Relaxed surfaces of ZnI2 (Ibam)

Miller indices refer to the conventional cell with roughly a = 5.8 Å, b = 11.6 Å, c = 6.5 Å. A slab's termination, or an adsorbate's site, needn't be the most stable one. Unless it was free, the lattice is the bulk crystal's, which may come from another functional.

A (110) slab (12 I and 6 Zn atoms), relaxed in r2SCAN+rVV10:
18
Lattice="6.5079 0 0 -3.2539 6.5053 0 0 0 28.901" pbc="T T F"
I 0 3.284 7.099
I 3.254 5.757 8.497
Zn -1.628 3.785 9.093
Zn 1.628 3.785 9.093
I 3.254 1.79 9.604
I 0 4.338 11.076
I 0 0.293 12.489
I 3.254 2.87 13.805
Zn 1.628 0.913 14.45
Zn 4.88 0.913 14.45
I 0 5.462 15.096
I 0 1.534 16.412
I 3.254 3.993 17.825
I 3.254 0.036 19.297
Zn -1.626 4.546 19.808
Zn 1.626 4.546 19.808
I 0 2.575 20.404
I 3.254 5.048 21.802

A (120) slab (20 I and 10 Zn atoms), relaxed in r2SCAN+rVV10:
30
Lattice="6.5079 0 0 0 16.6856 0 0 0 26.7331" pbc="T T F"
I 3.254 12.228 7.424
I 0 1.93 9.08
I 0 14.354 9.366
I 0 10.243 9.495
Zn 1.628 12.3 9.477
Zn 4.88 12.3 9.477
Zn 1.627 1.859 11.135
Zn 4.881 1.859 11.135
I 3.254 3.918 11.108
I 3.254 16.49 11.111
I 3.254 8.211 11.328
I 3.254 12.386 11.532
I 0 5.942 12.978
I 0 1.782 13.191
Zn 1.622 7.965 13.367
Zn 4.885 7.965 13.367
I 0 14.148 13.543
I 0 9.987 13.755
I 3.254 3.544 15.201
I 3.254 7.718 15.405
I 3.254 12.011 15.625
Zn 1.627 14.07 15.598
Zn 4.881 14.07 15.598
I 3.254 16.124 15.623
I 0 5.686 17.238
Zn 1.628 3.63 17.256
Zn 4.88 3.63 17.256
I 0 1.575 17.367
I 0 14 17.653
I 3.254 3.702 19.31

A (130) slab (20 I and 10 Zn atoms), relaxed in r2SCAN+rVV10:
30
Lattice="6.5079 0 0 -3.2539 10.7273 0 0 0 31.2652" pbc="T T F"
I 0 5.88 7.211
I 3.254 3.481 8.777
Zn -1.627 5.49 9.228
Zn 1.627 5.49 9.228
I 3.254 7.52 9.574
I 0 1.007 10.322
I 0 5.125 11.254
I 0 9.273 11.771
Zn 1.628 0.529 12.326
Zn 4.88 0.529 12.326
I 3.254 2.514 12.879
I 3.254 6.572 13.611
I 0 0.046 14.326
I 0 4.159 15.291
Zn -1.625 6.194 15.633
Zn 1.625 6.194 15.633
I 0 8.229 15.974
I 3.254 1.615 16.939
I 3.254 5.817 17.654
I 3.254 9.875 18.386
Zn 1.626 1.132 18.939
Zn 4.882 1.132 18.939
I 0 3.115 19.494
I 0 7.263 20.011
I 3.254 0.654 20.943
I 3.254 4.869 21.691
Zn -1.627 6.899 22.038
Zn 1.627 6.899 22.038
I 3.254 8.907 22.489
I 0 6.508 24.054
